Relaxed structures from a DFT study of a free-standing (100) film of 6 cation layers cut from polar orthorhombic (Pca21) ZrO2; polar axis c, 1×2 cell, bare, doped with 1 Al for Zr and 1 interstitial H per 51 Å² cell

They can include metastable forms, forms that only their symmetry keeps from distorting, and reference structures, such as a clean host or a free molecule. Many lattices were held, and may come from another functional. Learned potentials proposed many of the starting structures, and made any amorphous part.

A film (1 Al, 1 H, 48 O and 23 Zr atoms), relaxed in r2SCAN+rVV10:
73
Lattice="5.0622 0 0 0 10.1693 0 0 0 30.4" pbc="T T F"
O 2.52 2.455 7.017
O 2.512 7.529 7.005
O 0.029 0.041 7.147
O 0.022 5.116 7.16
Zr 1.313 3.731 7.95
Zr 1.314 8.816 7.936
Zr 3.786 1.238 8.08
Zr 3.775 6.322 8.08
O 4.906 2.746 8.844
O 4.899 7.832 8.817
O 2.458 5.012 9.029
O 2.468 10.094 9.007
O 2.456 2.481 9.629
O 2.455 7.562 9.614
O 4.885 0.262 9.858
O 4.875 5.352 9.876
Zr 3.764 8.827 10.55
Zr 3.758 3.746 10.568
Zr 1.327 1.216 10.802
Zr 1.332 6.302 10.804
O 0.258 2.872 11.507
O 0.288 7.974 11.468
O 2.674 5.026 11.798
O 2.677 10.112 11.764
O 2.68 2.493 12.234
O 2.703 7.575 12.211
O 0.277 0.356 12.544
O 0.276 5.445 12.562
Zr 1.339 3.748 13.216
Zr 1.363 8.833 13.195
Zr 3.773 1.228 13.476
Zr 3.74 6.291 13.481
O 4.826 7.982 14.116
O 4.807 2.929 14.176
O 2.426 10.132 14.436
O 2.385 5.044 14.487
O 2.408 7.581 14.842
O 2.382 2.518 14.875
O 4.832 0.365 15.191
O 4.785 5.463 15.239
Zr 3.779 8.833 15.832
Zr 3.7 3.781 15.895
Zr 1.359 1.202 16.125
Zr 1.329 6.316 16.137
O 0.347 8.047 16.788
O 0.102 2.78 16.927
O 2.722 10.13 17.029
O 2.615 5.037 17.138
O 2.562 2.511 17.543
O 2.761 7.598 17.504
O 0.347 0.356 17.859
O 0.205 5.463 17.854
Zr 1.467 8.89 18.492
Zr 1.26 3.802 18.584
Zr 3.949 1.445 18.673
Zr 3.755 6.354 18.846
O 4.616 3.143 19.502
O 5.041 7.922 19.512
O 2.636 0.132 19.57
O 2.254 5.207 19.701
O 2.542 7.791 20.237
O 2.118 2.614 20.365
O 0.059 0.504 20.513
O 4.643 5.533 20.643
Al 1.703 0.975 20.909
Zr 3.917 9.156 21.194
Zr 3.35 4.067 21.304
Zr 1.132 6.641 21.282
O 2.583 0.1 22.131
O 2.189 5.342 22.314
O 0.043 7.99 22.254
O 4.218 2.962 22.636
H 4.259 2.382 23.395

A film (1 Al, 1 H, 48 O and 23 Zr atoms), relaxed in r2SCAN+rVV10:
73
Lattice="5.0622 0 0 0 10.1693 0 0 0 30.5" pbc="T T F"
O 2.521 2.444 7.033
O 2.514 7.516 7.019
O 0.031 0.03 7.159
O 0.024 5.104 7.173
Zr 1.315 8.805 7.948
Zr 1.314 3.72 7.966
Zr 3.788 1.227 8.093
Zr 3.777 6.311 8.093
O 4.903 7.819 8.829
O 4.909 2.732 8.858
O 2.465 4.997 9.044
O 2.473 10.08 9.02
O 2.46 2.466 9.644
O 2.46 7.546 9.628
O 4.892 0.246 9.87
O 4.884 5.335 9.888
Zr 3.765 3.73 10.58
Zr 3.771 8.812 10.563
Zr 1.332 1.199 10.818
Zr 1.339 6.285 10.819
O 0.261 2.853 11.523
O 0.293 7.955 11.482
O 2.681 5.008 11.813
O 2.682 10.094 11.778
O 2.708 7.556 12.227
O 2.684 2.474 12.25
O 0.281 0.336 12.558
O 0.281 5.426 12.576
Zr 1.344 3.73 13.232
Zr 1.369 8.815 13.21
Zr 3.779 1.21 13.491
Zr 3.746 6.271 13.496
O 4.833 7.961 14.131
O 4.815 2.908 14.193
O 2.433 10.112 14.45
O 2.392 5.023 14.502
O 2.389 2.498 14.893
O 2.415 7.561 14.858
O 4.839 0.345 15.205
O 4.793 5.442 15.255
Zr 3.786 8.813 15.847
Zr 3.707 3.76 15.912
Zr 1.364 1.183 16.142
Zr 1.336 6.297 16.153
O 0.352 8.027 16.804
O 0.106 2.76 16.947
O 2.726 10.11 17.043
O 2.621 5.017 17.155
O 2.767 7.579 17.52
O 2.567 2.491 17.564
O 0.351 0.335 17.875
O 0.212 5.444 17.872
Zr 1.473 8.872 18.507
Zr 1.269 3.785 18.604
Zr 3.956 1.428 18.693
Zr 3.763 6.338 18.863
O 4.627 3.124 19.523
O 5.047 7.906 19.53
O 2.64 0.113 19.586
O 2.264 5.189 19.72
O 2.549 7.773 20.254
O 2.133 2.595 20.391
O 0.062 0.489 20.531
O 4.652 5.517 20.658
Al 1.707 0.955 20.926
Zr 3.922 9.139 21.212
Zr 3.363 4.051 21.324
Zr 1.139 6.624 21.3
O 2.582 0.075 22.147
O 2.199 5.325 22.333
O 0.048 7.971 22.271
O 4.277 2.992 22.664
H 4.392 2.51 23.481

A film (1 Al, 1 H, 48 O and 23 Zr atoms), relaxed in r2SCAN+rVV10:
73
Lattice="5.0622 0 0 0 10.1693 0 0 0 30.2" pbc="T T F"
O 2.493 2.447 7.025
O 2.497 7.536 7.017
O 0.008 0.046 7.181
O 0.009 5.131 7.17
Zr 1.294 3.732 7.953
Zr 1.298 8.815 7.954
Zr 3.756 1.242 8.103
Zr 3.759 6.327 8.094
O 4.871 2.765 8.832
O 4.874 7.847 8.834
O 2.44 5.01 9.035
O 2.437 10.094 9.046
O 2.432 2.477 9.635
O 2.433 7.563 9.623
O 4.846 0.291 9.905
O 4.85 5.369 9.889
Zr 3.744 3.744 10.567
Zr 3.739 8.829 10.568
Zr 1.318 1.216 10.833
Zr 1.318 6.301 10.818
O 0.277 2.907 11.48
O 0.272 7.989 11.482
O 2.668 5.024 11.802
O 2.668 10.108 11.821
O 2.681 2.485 12.239
O 2.679 7.572 12.216
O 0.278 0.39 12.601
O 0.279 5.467 12.578
Zr 1.336 3.745 13.214
Zr 1.337 8.831 13.214
Zr 3.726 1.208 13.516
Zr 3.734 6.299 13.486
O 4.772 2.944 14.122
O 4.77 8.036 14.121
O 2.382 5.034 14.483
O 2.372 10.115 14.521
O 2.375 7.58 14.838
O 2.379 2.485 14.887
O 4.771 5.484 15.234
O 4.764 0.42 15.279
Zr 3.745 3.744 15.865
Zr 3.711 8.844 15.873
Zr 1.34 6.296 16.114
Zr 1.33 1.21 16.195
O 0.309 2.96 16.791
O 0.272 8.021 16.766
O 2.683 5.038 17.098
O 2.673 10.109 17.18
O 2.654 7.558 17.504
O 2.703 2.488 17.599
O 0.272 0.384 17.931
O 0.314 5.491 17.878
Zr 1.375 3.824 18.529
Zr 1.29 8.797 18.538
Zr 3.751 6.306 18.771
Zr 3.723 1.166 18.86
O 4.668 8.047 19.401
O 4.948 2.817 19.514
O 2.694 4.855 19.665
O 2.352 10.089 19.761
O 2.229 7.483 20.259
O 2.57 2.415 20.429
O 0.001 5.412 20.507
O 4.768 0.255 20.626
Zr 3.989 3.803 21.11
Zr 3.648 8.811 21.234
Al 1.099 6.544 21.315
Zr 1.306 1.156 21.411
O 5.026 7.677 22.084
O 0.116 2.672 22.212
O 2.287 5.467 22.223
O 2.421 10.019 22.372
H 2.256 5.512 23.183

A film (1 Al, 1 H, 48 O and 23 Zr atoms), relaxed in r2SCAN+rVV10:
73
Lattice="5.0622 0 0 0 10.1693 0 0 0 30.6" pbc="T T F"
O 2.511 2.518 7.012
O 2.511 7.608 7.019
O 0.015 0.088 7.134
O 0.015 5.175 7.131
Zr 1.304 3.802 7.94
Zr 1.301 8.887 7.948
Zr 3.779 1.3 8.066
Zr 3.78 6.384 8.066
O 4.917 2.784 8.834
O 4.918 7.867 8.845
O 2.467 5.079 9
O 2.467 10.164 9.008
O 2.465 2.546 9.625
O 2.462 7.631 9.633
O 4.902 0.29 9.834
O 4.901 5.375 9.829
Zr 3.766 3.809 10.561
Zr 3.761 8.898 10.566
Zr 1.324 1.278 10.784
Zr 1.314 6.365 10.786
O 0.244 2.898 11.499
O 0.234 7.986 11.514
O 2.663 0.011 11.767
O 2.663 5.097 11.756
O 2.671 2.555 12.234
O 2.661 7.647 12.246
O 0.248 0.376 12.512
O 0.243 5.45 12.503
Zr 1.338 3.806 13.215
Zr 1.325 8.899 13.219
Zr 3.747 6.342 13.444
Zr 3.761 1.28 13.464
O 4.829 2.934 14.157
O 4.87 7.96 14.187
O 2.414 5.097 14.431
O 2.435 0.004 14.451
O 2.423 2.555 14.889
O 2.425 7.637 14.894
O 4.871 0.333 15.138
O 4.826 5.452 15.137
Zr 3.773 3.832 15.891
Zr 3.769 8.888 15.885
Zr 1.37 1.21 16.097
Zr 1.272 6.4 16.085
O 0.202 2.783 16.803
O 0.209 7.963 16.877
O 2.725 0.013 17.085
O 2.507 5.075 17.054
O 2.707 2.56 17.558
O 2.615 7.604 17.61
O 5.018 5.251 17.721
O 0.276 0.263 17.77
Zr 1.294 3.843 18.399
Zr 1.26 8.837 18.648
Zr 3.831 1.228 18.694
Zr 3.575 6.225 18.837
O 0.212 2.562 19.535
O 2.544 0.002 19.637
O 4.917 7.615 19.552
O 2.034 5.211 19.657
O 2.353 7.671 20.328
O 0.019 0.024 20.378
O 2.883 2.521 20.383
O 4.54 5.054 20.567
Al 4.356 3.34 20.931
Zr 1.461 1.268 21.243
Zr 0.921 6.398 21.239
Zr 3.706 8.945 21.246
O 0.232 2.518 22.138
O 4.87 7.713 22.236
O 2.557 0.008 22.304
O 1.925 5.537 22.655
H 2.093 5.409 23.588

A film (1 Al, 1 H, 48 O and 23 Zr atoms), relaxed in r2SCAN+rVV10:
73
Lattice="5.0622 0 0 0 10.1693 0 0 0 30.3" pbc="T T F"
O 2.523 2.384 6.996
O 2.52 7.465 6.983
O 0.033 5.059 7.141
O 0.036 10.15 7.144
Zr 1.321 3.665 7.926
Zr 1.324 8.747 7.92
Zr 3.787 1.175 8.07
Zr 3.782 6.259 8.062
O 4.903 2.694 8.81
O 4.898 7.779 8.796
O 2.462 4.945 9.011
O 2.468 10.027 9.007
O 2.462 2.412 9.607
O 2.455 7.497 9.587
O 4.878 0.219 9.865
O 4.873 5.302 9.859
Zr 3.772 3.677 10.541
Zr 3.762 8.763 10.531
Zr 1.341 1.151 10.799
Zr 1.34 6.235 10.785
O 0.297 7.922 11.444
O 0.297 2.835 11.461
O 2.695 4.961 11.78
O 2.695 10.045 11.78
O 2.708 2.424 12.212
O 2.703 7.509 12.175
O 0.302 5.398 12.545
O 0.306 0.321 12.558
Zr 1.367 3.682 13.192
Zr 1.361 8.762 13.176
Zr 3.739 6.22 13.446
Zr 3.763 1.149 13.481
O 4.817 2.875 14.115
O 4.787 7.956 14.077
O 2.399 4.961 14.476
O 2.417 10.043 14.474
O 2.38 7.501 14.79
O 2.437 2.421 14.865
O 4.817 0.324 15.21
O 4.783 5.424 15.182
Zr 3.752 8.756 15.811
Zr 3.799 3.691 15.869
Zr 1.367 1.133 16.13
Zr 1.331 6.229 16.096
O 0.329 7.956 16.727
O 0.346 2.834 16.755
O 2.646 4.964 17.112
O 2.713 10.041 17.128
O 2.745 7.493 17.415
O 2.783 2.444 17.549
O 0.274 0.267 17.845
O 0.15 5.273 17.782
Zr 1.4 8.78 18.435
Zr 1.423 3.752 18.467
Zr 3.791 1.115 18.826
Zr 3.655 6.18 18.787
O 5.049 7.605 19.419
O 0.09 2.626 19.507
O 2.307 0.041 19.715
O 2.121 5.199 19.704
O 2.473 7.708 20
O 2.743 2.612 20.35
O 4.752 0.201 20.567
O 4.577 5.165 20.615
Al 4.25 3.445 20.881
Zr 0.947 6.646 21.045
Zr 1.279 1.334 21.273
Zr 3.43 8.956 21.382
O 0.13 2.69 22.128
O 4.956 7.921 22.087
O 2.327 0.093 22.398
O 2.392 7.164 22.474
H 2.009 7.429 23.317

A film (1 Al, 1 H, 48 O and 23 Zr atoms), relaxed in r2SCAN+rVV10:
73
Lattice="5.0622 0 0 0 10.1693 0 0 0 30.5" pbc="T T F"
O 0.057 0.124 7.019
O 2.597 2.682 7.027
O 2.588 7.748 7.037
O 0.064 5.22 7.05
Zr 3.859 1.399 7.963
Zr 1.334 3.944 7.981
Zr 3.855 6.488 7.988
Zr 1.32 9.026 7.97
O 2.585 0.133 8.895
O 0.068 2.666 8.904
O 2.599 5.211 8.937
O 0.054 7.762 8.921
O 0.052 0.132 9.634
O 2.596 2.672 9.641
O 0.069 5.212 9.674
O 2.588 7.755 9.656
Zr 1.314 1.409 10.606
Zr 3.846 3.949 10.628
Zr 1.336 6.482 10.646
Zr 3.862 9.024 10.621
O 2.574 0.124 11.602
O 0.041 2.669 11.611
O 0.079 7.77 11.627
O 2.609 5.223 11.652
O 0.047 0.135 12.223
O 2.564 2.673 12.23
O 0.077 5.225 12.282
O 2.614 7.76 12.257
Zr 3.845 1.415 13.229
Zr 1.329 9.045 13.219
Zr 1.322 3.931 13.284
Zr 3.861 6.476 13.28
O 2.59 0.136 14.246
O 5.046 2.713 14.241
O 2.579 5.221 14.299
O 0.11 7.744 14.267
O 0.072 0.121 14.822
O 2.528 2.677 14.839
O 0.026 5.232 14.94
O 2.642 7.754 14.868
Zr 1.376 1.332 15.866
Zr 3.825 3.926 15.897
Zr 1.345 6.544 15.857
Zr 3.928 9.016 15.87
O 0.063 2.598 16.811
O 2.665 0.09 16.852
O 2.335 5.068 16.913
O 0.051 7.72 16.893
O 0.091 0.044 17.491
O 2.597 2.559 17.467
O 4.745 4.994 17.643
O 2.491 7.614 17.562
Zr 1.206 3.784 18.336
Zr 3.763 1.187 18.485
Zr 1.097 8.754 18.595
Zr 3.447 6.18 18.709
O 0.077 2.504 19.437
O 2.436 10.158 19.433
O 1.862 5.245 19.526
O 4.749 7.553 19.504
O 2.703 2.554 20.221
O 4.984 10.13 20.17
O 2.171 7.679 20.284
O 4.387 5.017 20.492
Al 4.196 3.298 20.814
Zr 1.325 1.256 21.069
Zr 3.578 8.928 21.111
Zr 0.753 6.37 21.174
O 0.06 2.436 22.007
O 2.444 0.026 22.134
O 4.715 7.714 22.153
O 1.745 5.469 22.57
H 1.975 5.293 23.481

A film (1 Al, 1 H, 48 O and 23 Zr atoms), relaxed in r2SCAN+rVV10:
73
Lattice="5.0622 0 0 0 10.1693 0 0 0 30" pbc="T T F"
O 0.053 0.086 7.037
O 2.58 2.61 7.026
O 0.046 5.156 6.991
O 2.588 7.72 7
Zr 1.308 3.894 7.947
Zr 3.851 6.435 7.936
Zr 3.846 1.351 7.979
Zr 1.327 8.974 7.96
O 2.58 0.079 8.924
O 0.049 2.627 8.912
O 2.57 5.173 8.862
O 0.059 7.701 8.877
O 2.583 2.621 9.649
O 0.039 5.168 9.601
O 2.585 7.711 9.614
O 0.043 0.086 9.664
Zr 1.315 1.359 10.625
Zr 3.865 3.892 10.604
Zr 1.306 6.441 10.576
Zr 3.817 8.993 10.616
O 2.544 0.07 11.639
O 0.078 2.643 11.624
O 2.579 5.167 11.562
O 0.031 7.709 11.584
O 0.055 5.172 12.183
O 2.554 7.709 12.2
O 0.008 0.087 12.278
O 2.606 2.619 12.258
Zr 1.308 3.89 13.215
Zr 3.847 6.445 13.179
Zr 1.302 8.979 13.237
Zr 3.825 1.344 13.308
O 2.636 5.13 14.183
O 5.046 7.747 14.226
O 2.524 0.092 14.292
O 0.035 2.645 14.273
O 0.103 5.187 14.76
O 2.515 7.713 14.79
O 5.061 0.095 14.937
O 2.54 2.643 14.913
Zr 3.859 3.988 15.77
Zr 3.783 8.935 15.834
Zr 1.274 1.383 15.945
Zr 1.287 6.456 15.873
O 2.735 5.339 16.753
O 4.978 7.627 16.826
O 2.667 0.139 16.912
O 4.819 2.515 16.88
O 0.108 5.095 17.409
O 2.497 7.771 17.439
O 2.267 2.465 17.626
O 0.099 0.17 17.684
Al 3.742 1.37 18.083
Zr 3.806 6.408 18.362
Zr 0.892 3.583 18.615
Zr 1.442 9.144 18.561
O 2.422 5.061 19.305
O 2.987 0.215 19.434
O 4.345 2.562 19.37
O 0.192 7.652 19.363
O 4.946 5.089 20.085
O 2.75 7.638 20.064
O 1.735 2.816 20.435
O 0.631 9.985 20.514
Zr 3.433 3.92 20.847
Zr 1.358 6.332 20.865
Zr 2.165 0.935 21.111
Zr 4.244 8.657 21.077
O 2.551 5.262 21.993
O 0.222 7.392 22.1
O 3.485 2.335 22.247
O 3.127 9.805 22.232
H 3.95 1.987 23.009

A film (1 Al, 1 H, 48 O and 23 Zr atoms), relaxed in r2SCAN+rVV10:
73
Lattice="5.0622 0 0 0 10.1693 0 0 0 29.3" pbc="T T F"
O 2.494 2.504 6.992
O 2.494 7.593 6.992
O 0.007 0.099 7.142
O 0.006 5.184 7.139
Zr 1.294 3.789 7.922
Zr 1.294 8.874 7.926
Zr 3.758 1.298 8.067
Zr 3.757 6.382 8.064
O 4.876 2.815 8.803
O 4.876 7.897 8.806
O 2.44 5.066 9.005
O 2.442 10.151 9.011
O 2.438 2.533 9.602
O 2.434 7.618 9.6
O 4.857 0.335 9.861
O 4.853 5.42 9.856
Zr 3.747 3.799 10.537
Zr 3.741 8.886 10.538
Zr 1.321 1.269 10.794
Zr 1.312 6.358 10.79
O 0.275 2.953 11.449
O 0.264 8.037 11.458
O 2.666 5.082 11.772
O 2.672 10.165 11.782
O 2.685 2.541 12.206
O 2.67 7.629 12.199
O 0.269 5.512 12.549
O 0.282 0.436 12.554
Zr 1.341 3.797 13.182
Zr 1.333 8.889 13.19
Zr 3.738 1.265 13.479
Zr 3.72 6.346 13.456
O 4.791 2.993 14.098
O 4.778 8.069 14.1
O 2.366 5.085 14.457
O 2.395 10.162 14.477
O 2.377 7.628 14.835
O 2.42 2.529 14.864
O 4.798 0.445 15.213
O 4.742 5.542 15.208
Zr 3.731 8.89 15.84
Zr 3.768 3.796 15.861
Zr 1.348 1.259 16.148
Zr 1.309 6.338 16.092
O 0.349 2.999 16.728
O 0.269 8.03 16.757
O 2.702 0.011 17.119
O 2.585 5.034 17.079
O 2.678 7.579 17.519
O 2.681 2.59 17.61
O 0.253 0.341 17.828
O 0.219 5.365 17.829
Al 1.357 3.894 18.154
Zr 1.286 8.825 18.497
Zr 3.748 1.256 18.745
Zr 3.669 6.151 18.731
O 0.257 2.812 19.239
O 4.939 7.745 19.483
O 2.317 4.763 19.592
O 2.446 10.087 19.673
H 0.357 3.011 20.205
O 2.457 7.501 20.223
O 4.904 0.168 20.443
O 2.822 2.256 20.483
O 4.65 5.318 20.503
Zr 1.083 6.407 21.239
Zr 3.719 8.869 21.176
Zr 1.364 1.132 21.308
Zr 3.472 3.957 21.312
O 0.166 2.74 21.851
O 5.009 7.723 22.192
O 2.269 5.188 22.302
O 2.466 9.983 22.308

A film (1 Al, 1 H, 48 O and 23 Zr atoms), relaxed in r2SCAN+rVV10:
73
Lattice="5.0622 0 0 0 10.1693 0 0 0 29.3" pbc="T T F"
O 2.493 2.511 7
O 2.493 7.598 7.011
O 0.002 0.096 7.143
O 0.004 5.185 7.145
Zr 1.292 3.794 7.933
Zr 1.289 8.881 7.94
Zr 3.756 1.3 8.069
Zr 3.759 6.385 8.075
O 4.882 2.805 8.815
O 4.883 7.89 8.827
O 2.445 5.069 9.012
O 2.444 10.155 9.015
O 2.439 2.536 9.608
O 2.439 7.622 9.623
O 4.864 0.32 9.855
O 4.865 5.407 9.858
Zr 3.744 3.801 10.548
Zr 3.747 8.888 10.555
Zr 1.313 1.273 10.793
Zr 1.312 6.356 10.801
O 0.262 2.94 11.467
O 0.252 8.017 11.486
O 2.663 5.084 11.776
O 2.66 10.168 11.78
O 2.675 2.546 12.207
O 2.671 7.632 12.229
O 0.258 0.409 12.541
O 0.263 5.498 12.55
Zr 1.338 3.801 13.196
Zr 1.329 8.885 13.204
Zr 3.725 1.257 13.464
Zr 3.737 6.35 13.478
O 4.802 2.957 14.117
O 4.807 8.047 14.156
O 2.372 0.004 14.464
O 2.396 5.084 14.462
O 2.398 2.545 14.843
O 2.395 7.632 14.878
O 4.769 0.421 15.195
O 4.792 5.511 15.201
Zr 3.75 3.799 15.851
Zr 3.747 8.881 15.883
Zr 1.314 1.263 16.096
Zr 1.321 6.35 16.139
O 0.314 2.965 16.756
O 0.204 7.97 16.879
O 2.632 0.01 17.099
O 2.648 5.057 17.092
O 2.714 2.478 17.536
O 2.646 7.666 17.556
O 0.153 0.358 17.796
O 0.243 5.378 17.793
Al 3.725 1.204 18.361
Zr 1.349 3.777 18.517
Zr 1.36 9.076 18.618
Zr 3.816 6.402 18.657
O 4.743 2.535 19.245
O 0.055 7.713 19.529
O 2.821 0.252 19.618
O 2.51 5.185 19.64
H 4.822 2.335 20.237
O 2.191 2.816 20.327
O 2.568 7.765 20.267
O 5.008 5.148 20.39
O 0.408 10.036 20.431
Zr 3.601 4 21.219
Zr 1.27 6.449 21.191
Zr 3.958 8.936 21.194
Zr 1.573 1.165 21.293
O 4.88 2.436 21.777
O 0.031 7.644 22.201
O 2.47 5.236 22.278
O 2.784 10.15 22.3

A film (1 Al, 1 H, 48 O and 23 Zr atoms), relaxed in r2SCAN+rVV10:
73
Lattice="5.0622 0 0 0 10.1693 0 0 0 29.4" pbc="T T F"
O 2.363 7.517 7.017
O 4.952 0.023 7.118
O 2.398 2.491 7.101
O 4.923 5.044 7.149
Zr 1.15 3.743 8.03
Zr 1.16 8.82 7.951
Zr 3.672 1.224 8.088
Zr 3.634 6.303 8.055
O 4.8 7.741 8.831
O 4.856 2.625 8.982
O 2.348 5.018 9.048
O 2.379 10.08 8.96
O 2.335 7.561 9.62
O 2.369 2.471 9.722
O 4.834 0.128 9.792
O 4.82 5.215 9.817
Zr 3.651 3.74 10.646
Zr 3.62 8.828 10.57
Zr 1.129 1.231 10.8
Zr 1.199 6.281 10.761
O 0.069 7.838 11.495
O 0.017 2.743 11.676
O 2.471 10.114 11.699
O 2.519 5.032 11.792
O 2.511 7.561 12.212
O 2.488 2.513 12.35
O 0.026 0.214 12.459
O 0.08 5.314 12.48
Zr 1.164 8.81 13.179
Zr 1.205 3.792 13.326
Zr 3.63 6.29 13.426
Zr 3.656 1.232 13.469
O 4.634 7.934 14.102
O 2.274 10.139 14.346
O 4.945 2.65 14.369
O 2.386 5.021 14.493
O 2.18 7.581 14.828
O 2.49 2.477 15.007
O 4.855 5.266 15.089
O 4.713 0.221 15.164
Zr 3.495 8.856 15.801
Zr 1.129 1.278 16.039
Zr 3.768 3.732 16.006
Zr 1.222 6.26 16.123
O 4.821 7.645 16.731
O 0.405 2.988 16.938
O 2.399 10.158 16.969
O 2.679 5.129 17.098
O 2.321 7.719 17.532
O 0.082 0.456 17.839
O 2.912 2.615 17.765
O 0.276 5.388 17.882
Zr 3.841 6.657 18.42
Al 3.996 1.531 18.676
Zr 1.488 3.897 18.688
Zr 1.412 9.296 18.666
O 4.967 8.019 19.351
O 2.946 0.338 19.58
O 0.052 2.595 19.621
O 2.92 5.318 19.709
O 2.515 7.934 20.303
O 2.549 2.903 20.45
O 0.473 0.01 20.522
O 0.522 5.037 20.511
H 0.029 7.495 20.858
Zr 3.849 9.276 21.095
Zr 4.138 3.87 21.262
Zr 1.862 6.251 21.288
Zr 1.474 1.501 21.351
O 0.076 7.56 21.853
O 2.821 0.286 22.274
O 0.168 2.609 22.346
O 3.025 5.162 22.383

A film (1 Al, 1 H, 48 O and 23 Zr atoms), relaxed in r2SCAN+rVV10:
73
Lattice="5.0622 0 0 0 10.1693 0 0 0 29.3" pbc="T T F"
O 2.64 2.719 7.02
O 0.11 5.274 6.998
O 2.656 7.835 7.025
O 0.123 0.196 7.057
Zr 1.371 4.006 7.946
Zr 3.904 1.469 7.98
Zr 3.918 6.547 7.954
Zr 1.394 9.091 7.985
O 2.667 0.18 8.949
O 0.11 2.74 8.895
O 2.636 5.278 8.874
O 0.133 7.807 8.9
O 2.655 2.719 9.639
O 0.108 5.275 9.607
O 2.666 7.81 9.641
O 0.14 0.181 9.688
Zr 3.941 3.979 10.6
Zr 1.38 6.534 10.589
Zr 3.91 9.088 10.628
Zr 1.421 1.444 10.65
O 0.192 2.767 11.591
O 2.646 5.249 11.58
O 0.119 7.815 11.605
O 2.676 0.177 11.673
O 2.714 2.72 12.241
O 0.127 5.287 12.192
O 2.622 7.79 12.229
O 0.139 0.206 12.316
Zr 1.409 4.002 13.178
Zr 3.916 6.535 13.216
Zr 3.888 1.404 13.324
Zr 1.356 9.015 13.268
O 0.167 2.728 14.223
O 2.683 5.247 14.231
O 4.992 7.93 14.225
O 2.516 0.199 14.321
O 0.161 5.297 14.768
O 2.695 2.719 14.853
O 2.502 7.807 14.861
O 4.978 0.273 15.031
Zr 1.39 1.494 15.836
Zr 4.015 4.007 15.779
Zr 1.441 6.431 15.932
Zr 3.802 9.033 15.94
O 0.067 2.685 16.832
O 2.809 5.239 16.824
O 0.091 7.733 16.802
O 2.211 10.088 16.963
O 0.219 5.174 17.445
O 2.477 2.422 17.537
O 2.541 7.688 17.566
O 4.725 9.977 17.762
Al 1.139 8.856 18.037
Zr 1.073 3.6 18.516
Zr 3.824 6.347 18.463
Zr 3.354 0.919 18.714
O 2.506 4.937 19.33
O 0.422 7.619 19.279
O 4.706 2.389 19.422
O 1.84 9.836 19.54
H 0.008 8.142 19.985
O 5.021 4.972 20.098
O 2.151 2.404 20.164
O 3.157 7.249 20.277
O 4.244 0.005 20.562
Zr 3.577 3.727 20.948
Zr 1.497 6.145 20.912
Zr 0.631 1.328 21.148
Zr 2.638 9.039 21.285
O 1.192 7.789 21.936
O 2.437 4.873 22.057
O 4.699 2.656 22.152
O 1.862 0.354 22.302

A film (1 Al, 1 H, 48 O and 23 Zr atoms), relaxed in r2SCAN+rVV10:
73
Lattice="5.0622 0 0 0 10.1693 0 0 0 29.4" pbc="T T F"
O 2.473 2.079 7.004
O 2.612 7.33 7.079
O 0.075 4.911 7.203
O 0.012 9.914 7.246
Zr 1.295 3.412 7.904
Zr 1.346 8.558 7.992
Zr 3.753 0.961 8.142
Zr 3.831 6.081 8.15
O 4.786 2.572 8.835
O 2.512 4.686 8.839
O 5.054 7.529 9.027
O 2.47 9.795 9.079
O 2.311 2.21 9.612
O 2.571 7.288 9.712
O 4.805 0.129 9.971
O 4.772 5.172 10.022
Zr 3.577 3.53 10.503
Zr 3.711 8.684 10.71
Zr 1.178 6.331 10.807
Zr 1.185 1.113 10.956
O 0.093 2.773 11.576
O 2.309 4.817 11.569
O 0.383 8.044 11.57
O 2.631 10.016 11.85
H 4.188 5.346 12.084
O 2.559 2.425 12.26
O 2.794 7.417 12.427
O 0.241 0.309 12.702
O 4.907 5.582 12.697
Zr 1.34 3.819 13.239
Zr 1.427 8.781 13.317
Zr 3.769 1.299 13.53
Al 3.721 6.579 13.897
O 4.755 3.034 14.163
O 2.394 5.227 14.323
O 4.884 8.006 14.274
O 2.397 0.047 14.544
O 2.329 2.653 14.873
O 2.503 7.673 14.974
O 4.771 0.538 15.312
O 4.704 5.639 15.269
Zr 3.688 3.927 15.852
Zr 3.748 9.019 15.973
Zr 1.245 6.48 16.146
Zr 1.317 1.376 16.195
O 0.22 3.081 16.81
O 0.285 8.181 16.887
O 2.577 5.2 17.078
O 2.662 0.133 17.194
O 2.633 2.666 17.577
O 2.671 7.769 17.633
O 0.253 0.527 17.934
O 0.205 5.613 17.891
Zr 1.29 3.959 18.542
Zr 1.326 9.036 18.628
Zr 3.735 1.414 18.83
Zr 3.735 6.497 18.843
O 4.835 3.028 19.507
O 4.877 8.072 19.564
O 2.406 5.229 19.729
O 2.448 0.146 19.791
O 2.42 2.677 20.353
O 2.442 7.771 20.387
O 4.889 0.406 20.573
O 4.848 5.506 20.57
Zr 3.733 3.991 21.295
Zr 3.753 9.084 21.335
Zr 1.259 6.498 21.44
Zr 1.285 1.407 21.455
O 5.041 2.79 22.225
O 5.058 7.88 22.267
O 2.492 0.132 22.396
O 2.459 5.202 22.354
